Relaxed structures: R-3c CaCO3(0001) on P63/mmc WSe2(0001)

4 cells of CaCO3(0001) on 9 of WSe2(0001), with [11-20] along [11-20]; the film is strained by −1.1% and −1.1% in the plane and +1.7% along its normal. The learned potential PET-MAD placed the film on the substrate, for up to three pairs of terminations. DFT then relaxed up to 6 Å on each side of the interface, with the rest of the substrate held and the rest of the film rigid, and the same atoms of each slab alone.

The interface (28 C, 28 Ca, 84 O, 72 Se and 36 W atoms), relaxed in r2SCAN+rVV10:
248
Lattice="9.8979 0 0 -4.949 8.5719 0 0 0 60.48" pbc="T T F"
Se 1.656 0.946 7.587
Se 4.955 0.946 7.587
Se 8.255 0.946 7.587
Se 0.006 3.803 7.587
Se 3.306 3.803 7.587
Se 6.605 3.803 7.587
Se -1.643 6.66 7.587
Se 1.656 6.66 7.587
Se 4.955 6.66 7.587
W 0.004 1.898 9.251
W 3.303 1.898 9.251
W 6.602 1.898 9.251
W -1.646 4.755 9.251
W 1.653 4.755 9.251
W 4.953 4.755 9.251
W -3.296 7.613 9.251
W 0.004 7.613 9.251
W 3.303 7.613 9.251
Se 1.654 0.945 10.911
Se 4.953 0.945 10.911
Se 8.252 0.945 10.911
Se 0.004 3.802 10.911
Se 3.303 3.802 10.911
Se 6.603 3.802 10.911
Se -1.646 6.66 10.911
Se 1.653 6.66 10.911
Se 4.953 6.66 10.911
Se 0 1.905 14.227
Se 3.299 1.905 14.227
Se 6.599 1.905 14.227
Se -1.65 4.762 14.227
Se 1.65 4.762 14.227
Se 4.949 4.762 14.227
Se -3.299 7.619 14.227
Se 0 7.619 14.227
Se 3.299 7.619 14.227
W 1.65 0.952 15.893
W 4.949 0.952 15.893
W 8.248 0.952 15.893
W 0 3.81 15.893
W 3.299 3.81 15.893
W 6.599 3.81 15.893
W -1.65 6.667 15.893
W 1.65 6.667 15.893
W 4.949 6.667 15.893
Se 0 1.905 17.559
Se 3.299 1.905 17.559
Se 6.599 1.905 17.559
Se -1.65 4.762 17.559
Se 1.65 4.762 17.559
Se 4.949 4.762 17.559
Se -3.299 7.619 17.559
Se 0 7.619 17.559
Se 3.299 7.619 17.559
Se 1.65 0.952 20.769
Se 4.949 0.952 20.769
Se 8.248 0.952 20.769
Se 0 3.81 20.769
Se 3.299 3.81 20.769
Se 6.599 3.81 20.769
Se -1.65 6.667 20.769
Se 1.65 6.667 20.769
Se 4.949 6.667 20.769
W 0 1.905 22.435
W 3.299 1.905 22.435
W 6.599 1.905 22.435
W -1.65 4.762 22.435
W 1.65 4.762 22.435
W 4.949 4.762 22.435
W -3.299 7.619 22.435
W 0 7.619 22.435
W 3.299 7.619 22.435
Se 1.65 0.952 24.101
Se 4.949 0.952 24.101
Se 8.248 0.952 24.101
Se 0 3.81 24.101
Se 3.299 3.81 24.101
Se 6.599 3.81 24.101
Se -1.65 6.667 24.101
Se 1.65 6.667 24.101
Se 4.949 6.667 24.101
Se -0.02 1.784 27.409
Se 3.278 1.788 27.403
Se 6.584 1.787 27.405
Se -1.671 4.655 27.395
Se 1.634 4.656 27.394
Se 4.931 4.66 27.402
Se -3.325 7.508 27.419
Se -0.018 7.506 27.404
Se 3.287 7.508 27.422
W 1.633 0.843 29.081
W 4.93 0.838 29.068
W 8.229 0.842 29.085
W -0.017 3.696 29.056
W 3.284 3.696 29.062
W 6.576 3.695 29.062
W 4.931 6.548 29.092
W -1.667 6.557 29.071
W 1.629 6.555 29.074
Se -0.017 1.804 30.746
Se 3.289 1.796 30.737
Se 6.571 1.797 30.739
Se -1.666 4.644 30.707
Se 1.629 4.644 30.713
Se 4.931 4.631 30.738
Se -0.021 7.506 30.744
Se -3.311 7.508 30.752
Se 3.274 7.504 30.755
O 2.39 3.206 33.549
O 7.505 3.271 33.642
O 6.483 5.257 33.586
C 2.542 4.464 33.677
C -2.342 4.55 33.671
O 3.714 5.01 33.743
O 1.511 5.235 33.806
O -1.215 5.157 33.861
Ca 0.154 3.391 34.598
Ca 5.196 3.386 34.559
Ca 2.714 6.993 34.699
Ca -2.313 7.066 34.681
O 8.202 0.487 35.596
O 3.26 0.556 35.562
C 7.629 1.608 35.899
C 2.697 1.683 35.863
O 6.349 1.718 35.878
O 1.415 1.78 35.922
O 5.675 7.103 35.931
O 0.854 7.029 36.04
O 3.447 2.692 36.143
C 5.094 5.985 36.212
O 8.381 2.595 36.251
O 5.76 4.893 36.274
C 0.097 6.023 36.302
O 0.567 4.836 36.43
O 3.825 5.989 36.4
O -1.166 6.225 36.449
Ca 5.007 0.317 37.325
Ca 0.069 0.365 37.324
Ca 2.604 4.421 37.568
Ca -2.251 4.451 37.57
O -2.957 8.537 38.647
O 1.989 8.532 38.66
C -2.299 7.44 38.83
C 2.649 7.43 38.809
O 4.492 1.935 38.903
C 5.088 3.071 38.941
O 6.371 3.125 38.941
O -2.913 6.31 38.892
O 2.028 6.304 38.888
O 3.932 7.471 38.885
O -0.415 1.891 38.982
C 0.133 3.047 39.029
O 1.412 3.148 39.014
O 4.398 4.152 38.987
O -1.02 7.494 38.956
O -0.593 4.101 39.103
Ca 2.627 1.649 40.294
Ca 7.576 1.649 40.294
Ca 0.153 5.934 40.294
Ca 5.102 5.934 40.294
C 0.152 0.216 41.751
C 5.101 0.216 41.751
O 3.818 0.313 41.751
O 8.767 0.313 41.751
O 0.877 1.28 41.755
O 5.826 1.28 41.755
O -1.765 3.343 41.757
O 3.184 3.343 41.757
C -2.323 4.503 41.751
C 2.626 4.503 41.751
O 1.344 4.599 41.751
O 6.293 4.599 41.751
O -1.598 5.565 41.755
O 3.351 5.565 41.755
O -4.24 7.629 41.757
O 0.709 7.629 41.757
Ca 0.154 3.076 43.142
Ca 5.103 3.076 43.142
Ca -2.321 7.362 43.142
Ca 2.628 7.362 43.142
O 1.894 0.588 44.518
O 6.843 0.588 44.518
O 3.909 1.538 44.513
O 8.858 1.538 44.513
C 2.627 1.645 44.521
C 7.576 1.645 44.521
O 2.077 2.808 44.522
O 7.026 2.808 44.522
O -0.58 4.874 44.518
O 4.369 4.874 44.518
O 1.435 5.824 44.513
O 6.384 5.824 44.513
C 0.153 5.931 44.521
C 5.102 5.931 44.521
O -0.398 7.094 44.522
O 4.551 7.094 44.522
Ca 0.153 0.22 45.984
Ca 5.102 0.22 45.984
Ca -2.322 4.506 45.984
Ca 2.627 4.506 45.984
O 0.709 1.914 47.448
O 5.658 1.914 47.448
C 0.152 3.074 47.441
C 5.101 3.074 47.441
O -1.131 3.17 47.441
O 3.818 3.17 47.441
O 0.877 4.137 47.446
O 5.826 4.137 47.446
O -1.765 6.2 47.448
O 3.184 6.2 47.448
C -2.323 7.36 47.441
C 2.626 7.36 47.441
O -3.605 7.456 47.441
O 1.344 7.456 47.441
O -1.598 8.423 47.446
O 3.351 8.423 47.446
Ca 0.124 6.041 48.769
Ca 5.073 6.041 48.769
Ca 2.669 1.539 48.933
Ca 7.617 1.539 48.933
O -1.077 4.464 49.941
O 3.872 4.464 49.941
C -2.347 4.45 50.102
C 2.602 4.45 50.102
O -3.013 5.543 50.102
O 1.936 5.543 50.102
O 2.009 3.324 50.294
O 6.958 3.324 50.294
O -0.63 7.765 50.251
O 4.319 7.765 50.251
C 0.104 0.235 50.44
O 1.385 0.152 50.426
C 5.053 0.235 50.44
O 6.334 0.152 50.426
O -0.481 1.382 50.611
O 4.468 1.382 50.611
Ca 0.107 3.462 51.581
Ca 5.056 3.462 51.581
Ca -2.319 6.981 51.833
Ca 2.63 6.981 51.833
O -0.859 5.363 52.635
O 4.09 5.363 52.635
O 1.325 5.033 52.792
O 6.274 5.033 52.792
C 0.33 5.853 52.806
C 5.279 5.853 52.806
O 0.519 7.113 52.88
O 5.468 7.113 52.88

The strained slab of R-3c CaCO3(0001) alone (28 C, 28 Ca and 84 O atoms), relaxed in r2SCAN+rVV10:
140
Lattice="9.8979 0 0 -4.949 8.5719 0 0 0 33.6" pbc="T T F"
O 2.503 3.237 7.148
O 7.453 3.238 7.148
C -2.354 4.51 7.205
C 2.594 4.509 7.204
O 1.534 5.248 7.209
O 6.483 5.248 7.209
O -1.208 5.096 7.359
O 3.741 5.095 7.359
Ca 0.224 3.414 8.127
Ca 5.173 3.414 8.127
Ca -2.284 6.97 8.333
Ca 2.665 6.97 8.333
O 3.237 0.486 9.201
O 8.186 0.485 9.201
C 2.699 1.631 9.481
C 7.648 1.63 9.481
O 1.421 1.768 9.498
O 6.37 1.768 9.498
O 0.749 7.079 9.579
O 5.698 7.079 9.579
O -1.472 2.612 9.786
O 3.477 2.613 9.785
C 0.127 5.983 9.85
C 5.076 5.984 9.85
O 0.752 4.867 9.909
O 5.701 4.867 9.909
O -1.141 6.028 10.041
O 3.808 6.027 10.04
Ca 0.068 0.357 10.92
Ca 5.017 0.357 10.92
Ca -2.306 4.385 11.177
Ca 2.643 4.385 11.177
O -2.969 8.516 12.266
O 1.98 8.516 12.266
C -2.303 7.418 12.419
C 2.646 7.418 12.419
O -2.916 6.286 12.489
O 2.033 6.286 12.489
O -1.021 7.472 12.511
O 3.928 7.472 12.511
O -0.456 1.911 12.551
O 4.493 1.911 12.55
C 0.131 3.048 12.595
C 5.08 3.048 12.594
O 1.413 3.108 12.596
O 6.362 3.108 12.596
O -0.561 4.125 12.64
O 4.388 4.125 12.64
Ca 2.623 1.634 13.904
Ca 7.571 1.634 13.904
Ca 0.148 5.92 13.904
Ca 5.097 5.92 13.904
C 0.147 0.201 15.362
C 5.096 0.201 15.362
O 3.814 0.298 15.362
O 8.762 0.298 15.362
O 0.872 1.264 15.366
O 5.821 1.264 15.366
O -1.77 3.328 15.368
O 3.179 3.328 15.368
C -2.327 4.487 15.362
C 2.622 4.487 15.362
O 1.339 4.584 15.362
O 6.288 4.584 15.362
O -1.602 5.55 15.366
O 3.347 5.55 15.366
O -4.244 7.614 15.368
O 0.705 7.614 15.368
Ca 0.149 3.061 16.753
Ca 5.098 3.061 16.753
Ca -2.325 7.347 16.753
Ca 2.624 7.347 16.753
O 1.89 0.573 18.129
O 6.839 0.573 18.129
O 3.905 1.523 18.123
O 8.854 1.523 18.123
C 2.623 1.63 18.132
C 7.572 1.63 18.132
O 2.072 2.793 18.133
O 7.021 2.793 18.133
O -0.585 4.859 18.129
O 4.364 4.859 18.129
O 1.43 5.809 18.123
O 6.379 5.809 18.123
C 0.148 5.916 18.132
C 5.097 5.916 18.132
O -0.402 7.079 18.133
O 4.547 7.079 18.133
Ca 0.148 0.205 19.595
Ca 5.097 0.205 19.595
Ca -2.326 4.491 19.595
Ca 2.623 4.491 19.595
O 0.705 1.899 21.059
O 5.654 1.899 21.059
C 0.147 3.059 21.052
C 5.096 3.059 21.052
O -1.135 3.155 21.052
O 3.814 3.155 21.052
O 0.872 4.122 21.056
O 5.821 4.122 21.056
O -1.77 6.185 21.059
O 3.179 6.185 21.059
C -2.327 7.345 21.052
C 2.622 7.345 21.052
O -3.61 7.441 21.052
O 1.339 7.441 21.052
O -1.602 8.408 21.056
O 3.347 8.408 21.056
Ca 0.12 6.026 22.38
Ca 5.069 6.026 22.38
Ca 2.664 1.524 22.544
Ca 7.613 1.524 22.544
O -1.082 4.449 23.552
O 3.867 4.449 23.552
C -2.351 4.435 23.713
C 2.598 4.435 23.713
O -3.017 5.528 23.713
O 1.932 5.528 23.713
O 2.005 3.309 23.905
O 6.954 3.309 23.905
O -0.635 7.75 23.862
O 4.314 7.75 23.862
O 1.38 0.137 24.037
O 6.329 0.137 24.037
C 0.1 0.22 24.051
C 5.049 0.22 24.051
O -0.485 1.367 24.222
O 4.464 1.367 24.222
Ca 0.102 3.447 25.192
Ca 5.051 3.447 25.192
Ca -2.324 6.966 25.444
Ca 2.625 6.966 25.444
O -0.863 5.348 26.245
O 4.086 5.348 26.245
O 1.321 5.018 26.402
O 6.27 5.018 26.402
C 0.325 5.838 26.416
C 5.274 5.838 26.416
O 0.514 7.098 26.491
O 5.463 7.098 26.491

The interface (28 C, 28 Ca, 84 O, 72 Se and 36 W atoms), relaxed in r2SCAN+rVV10:
248
Lattice="9.8979 0 0 -4.949 8.5719 0 0 0 57.6" pbc="T T F"
Se 1.656 0.946 6.685
Se 4.955 0.946 6.685
Se 8.255 0.946 6.685
Se 0.006 3.803 6.685
Se 3.306 3.803 6.685
Se 6.605 3.803 6.685
Se -1.643 6.66 6.685
Se 1.656 6.66 6.685
Se 4.955 6.66 6.685
W 0.004 1.898 8.348
W 3.303 1.898 8.348
W 6.602 1.898 8.348
W -1.646 4.755 8.348
W 1.653 4.755 8.348
W 4.953 4.755 8.348
W -3.296 7.613 8.348
W 0.004 7.613 8.348
W 3.303 7.613 8.348
Se 1.654 0.945 10.009
Se 4.953 0.945 10.009
Se 8.252 0.945 10.009
Se 0.004 3.802 10.009
Se 3.303 3.802 10.009
Se 6.603 3.802 10.009
Se -1.646 6.66 10.009
Se 1.653 6.66 10.009
Se 4.953 6.66 10.009
Se 0 1.905 13.325
Se 3.299 1.905 13.325
Se 6.599 1.905 13.325
Se -1.65 4.762 13.325
Se 1.65 4.762 13.325
Se 4.949 4.762 13.325
Se -3.299 7.619 13.325
Se 0 7.619 13.325
Se 3.299 7.619 13.325
W 1.65 0.952 14.991
W 4.949 0.952 14.991
W 8.248 0.952 14.991
W 0 3.81 14.991
W 3.299 3.81 14.991
W 6.599 3.81 14.991
W -1.65 6.667 14.991
W 1.65 6.667 14.991
W 4.949 6.667 14.991
Se 0 1.905 16.657
Se 3.299 1.905 16.657
Se 6.599 1.905 16.657
Se -1.65 4.762 16.657
Se 1.65 4.762 16.657
Se 4.949 4.762 16.657
Se -3.299 7.619 16.657
Se 0 7.619 16.657
Se 3.299 7.619 16.657
Se 1.65 0.952 19.866
Se 4.949 0.952 19.866
Se 8.248 0.952 19.866
Se 0 3.81 19.866
Se 3.299 3.81 19.866
Se 6.599 3.81 19.866
Se -1.65 6.667 19.866
Se 1.65 6.667 19.866
Se 4.949 6.667 19.866
W 0 1.905 21.533
W 3.299 1.905 21.533
W 6.599 1.905 21.533
W -1.65 4.762 21.533
W 1.65 4.762 21.533
W 4.949 4.762 21.533
W -3.299 7.619 21.533
W 0 7.619 21.533
W 3.299 7.619 21.533
Se 1.65 0.952 23.199
Se 4.949 0.952 23.199
Se 8.248 0.952 23.199
Se 0 3.81 23.199
Se 3.299 3.81 23.199
Se 6.599 3.81 23.199
Se -1.65 6.667 23.199
Se 1.65 6.667 23.199
Se 4.949 6.667 23.199
Se 1.626 2.845 26.532
Se 4.924 2.844 26.538
Se 8.23 2.84 26.521
Se -0.018 5.715 26.539
Se 3.276 5.716 26.535
Se 6.572 5.72 26.528
Se -1.672 8.567 26.537
Se 1.629 8.559 26.538
Se 4.924 8.566 26.544
W -0.022 1.899 28.204
W 3.265 1.89 28.203
W 6.587 1.889 28.194
W -1.681 4.743 28.177
W 1.638 4.744 28.194
W 4.925 4.762 28.187
W -3.32 7.624 28.206
W -0.024 7.629 28.211
W 3.275 7.616 28.214
Se 4.93 2.835 29.84
Se -0.031 5.698 29.827
Se 6.587 5.714 29.848
Se 3.273 0 29.89
Se 6.578 0.001 29.886
Se 1.625 2.848 29.876
Se 8.224 2.851 29.858
Se 3.275 5.708 29.871
Se 4.927 8.571 29.883
Ca 5.146 4.5 32.44
O 1.327 6.606 32.621
Ca -0.033 4.8 32.763
O -0.831 7.026 32.829
O -2.371 4.667 32.903
O 3.65 2.624 33.013
C 0.386 7.41 33.04
O 6.463 2.739 33.082
O -1.199 2.804 33.121
C 7.567 3.364 33.065
O 5.328 6.563 33.137
C 2.731 3.489 33.228
O 1.496 3.181 33.303
O 3.083 4.729 33.302
C 5.224 7.841 33.363
O -3.604 8.532 33.452
O 4.078 8.36 33.57
O 0.703 8.437 33.685
Ca -2.47 6.609 34.419
Ca 2.749 6.663 34.495
Ca 0.207 1.729 34.573
Ca 5.079 1.789 34.652
O -0.477 6.007 35.6
C 0.225 4.933 35.817
O 6.436 4.884 35.78
O 4.525 3.741 35.907
O -0.348 3.783 35.869
C 5.15 4.865 35.888
O 1.497 5.054 35.943
O 2.006 1.689 36.048
O 4.49 5.967 35.962
O 3.907 0.549 36.141
C 2.625 0.571 36.13
O 6.868 1.681 36.086
C 7.63 0.656 36.21
O -2.972 8.036 36.168
O 8.899 0.815 36.294
O 2.181 8.047 36.258
Ca 7.642 3.466 37.342
Ca 2.644 3.493 37.362
Ca 0.184 7.648 37.387
Ca 5.067 7.697 37.451
O 0.729 0.844 38.867
O 5.678 0.844 38.867
C 0.171 2.004 38.861
C 5.12 2.004 38.861
O -1.111 2.101 38.861
O 3.838 2.101 38.861
O 0.896 3.067 38.865
O 5.845 3.067 38.865
O -1.746 5.13 38.867
O 3.203 5.13 38.867
C -2.303 6.29 38.861
C 2.646 6.29 38.861
O -3.586 6.386 38.861
O 1.363 6.386 38.861
O -1.578 7.353 38.865
O 3.371 7.353 38.865
Ca 2.648 0.578 40.252
Ca 7.597 0.578 40.252
Ca 0.173 4.864 40.252
Ca 5.122 4.864 40.252
O 4.571 0.31 41.632
O 9.52 0.31 41.632
O 1.914 2.376 41.628
O 6.863 2.376 41.628
O -1.02 3.326 41.622
O 3.929 3.326 41.622
C 2.647 3.433 41.631
C 7.596 3.433 41.631
O 2.096 4.596 41.632
O 7.045 4.596 41.632
O -0.561 6.662 41.628
O 4.388 6.662 41.628
O -3.495 7.612 41.622
O 1.454 7.612 41.622
C 0.172 7.719 41.631
C 5.121 7.719 41.631
Ca 0.172 2.007 43.094
Ca 5.121 2.007 43.094
Ca -2.302 6.293 43.094
Ca 2.647 6.293 43.094
C 2.646 0.576 44.551
C 7.595 0.576 44.551
O 1.363 0.672 44.551
O 6.312 0.672 44.551
O 3.371 1.638 44.556
O 8.32 1.638 44.556
O 0.729 3.702 44.558
O 5.678 3.702 44.558
C 0.171 4.861 44.551
C 5.12 4.861 44.551
O -1.111 4.958 44.551
O 3.838 4.958 44.551
O 0.896 5.924 44.556
O 5.845 5.924 44.556
O -1.746 7.988 44.558
O 3.203 7.988 44.558
Ca 2.648 3.435 45.942
Ca 7.597 3.435 45.942
Ca 0.173 7.721 45.942
Ca 5.122 7.721 45.942
O -0.397 3.099 47.122
O 4.552 3.099 47.122
O -0.432 0.884 47.343
O 4.516 0.884 47.343
C 0.213 1.985 47.251
O 1.495 1.984 47.31
C 5.162 1.985 47.251
O 6.444 1.984 47.31
O -2.894 7.398 47.449
O 2.055 7.398 47.449
O -2.905 5.159 47.507
O 2.044 5.159 47.507
C -2.259 6.279 47.468
O -0.975 6.26 47.481
C 2.69 6.279 47.468
O 3.974 6.26 47.481
Ca 2.709 0.782 48.812
Ca 7.658 0.782 48.812
Ca 0.179 4.532 48.856
Ca 5.128 4.532 48.856
O -1.532 2.761 49.664
O 3.417 2.761 49.664
O 0.437 6.484 50.093
O 5.386 6.484 50.093
C 0.256 7.753 50.244
C 5.205 7.753 50.244
O -0.948 8.188 50.295
O 4.001 8.188 50.295
C -1.957 3.742 50.35
C 2.992 3.742 50.35
O 1.761 4.086 50.417
O 6.71 4.086 50.417
O -3.671 8.491 50.408
O 1.278 8.491 50.408
Ca -2.35 6.394 50.783
Ca 2.599 6.394 50.783
O -1.093 4.528 50.908
O 3.856 4.528 50.908

The strained slab of R-3c CaCO3(0001) alone (28 C, 28 Ca and 84 O atoms), relaxed in r2SCAN+rVV10:
140
Lattice="9.8979 0 0 -4.949 8.5719 0 0 0 33.6" pbc="T T F"
O 2.465 4.135 7.064
O -2.317 4.303 7.224
Ca 0.117 4.444 7.563
Ca 5.041 4.596 7.562
C 2.551 3.309 8.056
C 7.528 3.403 8.161
O 3.829 6.34 8.399
O 3.701 2.942 8.475
O -1.268 2.915 8.595
O 1.461 2.916 8.617
O 6.392 3.064 8.635
O 6.013 6.497 8.578
O 0.142 6.287 8.812
C 4.859 7.056 8.774
C 0.069 7.596 8.996
O -1.07 8.156 9.068
O 1.146 8.254 9.184
O 4.704 8.182 9.311
Ca 5.024 1.743 10.027
Ca 0.091 1.782 10.118
Ca -2.241 6.428 10.168
Ca 2.441 6.544 10.191
O 4.519 3.701 11.403
O -0.502 3.764 11.388
O 1.45 4.844 11.435
C 5.096 4.846 11.433
C 0.164 4.853 11.481
O 6.386 4.928 11.452
O 4.391 5.928 11.459
C 2.599 0.604 11.643
O 6.77 1.637 11.599
O 1.913 1.684 11.555
O -0.457 5.979 11.607
O -2.947 8.035 11.616
O 3.874 0.666 11.747
C 7.559 0.643 11.767
O 8.825 0.836 11.848
O 2.148 8.019 11.872
Ca 2.671 3.444 12.915
Ca 7.577 3.437 12.913
Ca 0.142 7.73 13.031
Ca 5.054 7.688 12.956
O 0.709 0.845 14.437
O 5.658 0.845 14.437
C 0.151 2.005 14.431
C 5.1 2.005 14.431
O -1.131 2.101 14.43
O 3.817 2.101 14.43
O 0.876 3.067 14.435
O 5.825 3.067 14.435
O -1.766 5.131 14.437
O 3.183 5.131 14.437
C -2.323 6.29 14.431
C 2.626 6.29 14.431
O -3.606 6.387 14.43
O 1.343 6.387 14.43
O -1.598 7.353 14.435
O 3.351 7.353 14.435
Ca 2.628 0.578 15.821
Ca 7.577 0.578 15.821
Ca 0.153 4.864 15.821
Ca 5.102 4.864 15.821
O 4.551 0.31 17.201
O 9.5 0.31 17.201
O 1.893 2.376 17.198
O 6.842 2.376 17.198
O -1.04 3.326 17.192
O 3.909 3.326 17.192
C 2.626 3.433 17.201
C 7.575 3.433 17.201
O 2.076 4.596 17.201
O 7.025 4.596 17.201
O -0.581 6.662 17.198
O 4.368 6.662 17.198
O -3.515 7.612 17.192
O 1.434 7.612 17.192
C 0.152 7.719 17.201
C 5.101 7.719 17.201
Ca 0.152 2.008 18.664
Ca 5.101 2.008 18.664
Ca -2.322 6.294 18.664
Ca 2.626 6.294 18.664
C 2.626 0.576 20.121
C 7.575 0.576 20.121
O 1.343 0.672 20.121
O 6.292 0.672 20.121
O 3.351 1.639 20.125
O 8.3 1.639 20.125
O 0.709 3.702 20.127
O 5.658 3.702 20.127
C 0.151 4.862 20.121
C 5.1 4.862 20.121
O -1.131 4.958 20.121
O 3.817 4.958 20.121
O 0.876 5.925 20.125
O 5.825 5.925 20.125
O -1.766 7.988 20.127
O 3.183 7.988 20.127
Ca 2.628 3.435 21.512
Ca 7.577 3.435 21.512
Ca 0.153 7.721 21.512
Ca 5.102 7.721 21.512
O -0.417 3.099 22.691
O 4.532 3.099 22.691
C 0.193 1.986 22.821
C 5.142 1.986 22.821
O -0.453 0.884 22.912
O 4.496 0.884 22.912
O 1.475 1.984 22.88
O 6.423 1.984 22.88
C -2.279 6.28 23.037
C 2.67 6.28 23.037
O -2.914 7.399 23.019
O 2.034 7.399 23.019
O -2.925 5.159 23.077
O 2.024 5.159 23.077
O -0.995 6.261 23.051
O 3.954 6.261 23.051
Ca 2.689 0.783 24.382
Ca 7.638 0.783 24.382
Ca 0.159 4.533 24.426
Ca 5.108 4.533 24.426
O -1.552 2.761 25.234
O 3.397 2.761 25.234
O 0.416 6.485 25.663
O 5.365 6.485 25.663
C 0.236 7.754 25.814
C 5.185 7.754 25.814
C -1.977 3.743 25.92
C 2.972 3.743 25.92
O -0.968 8.189 25.864
O 3.981 8.189 25.864
O 1.741 4.086 25.986
O 6.69 4.086 25.986
O -3.692 8.492 25.978
O 1.257 8.492 25.978
Ca -2.371 6.394 26.352
Ca 2.578 6.394 26.352
O -1.113 4.528 26.477
O 3.836 4.528 26.477
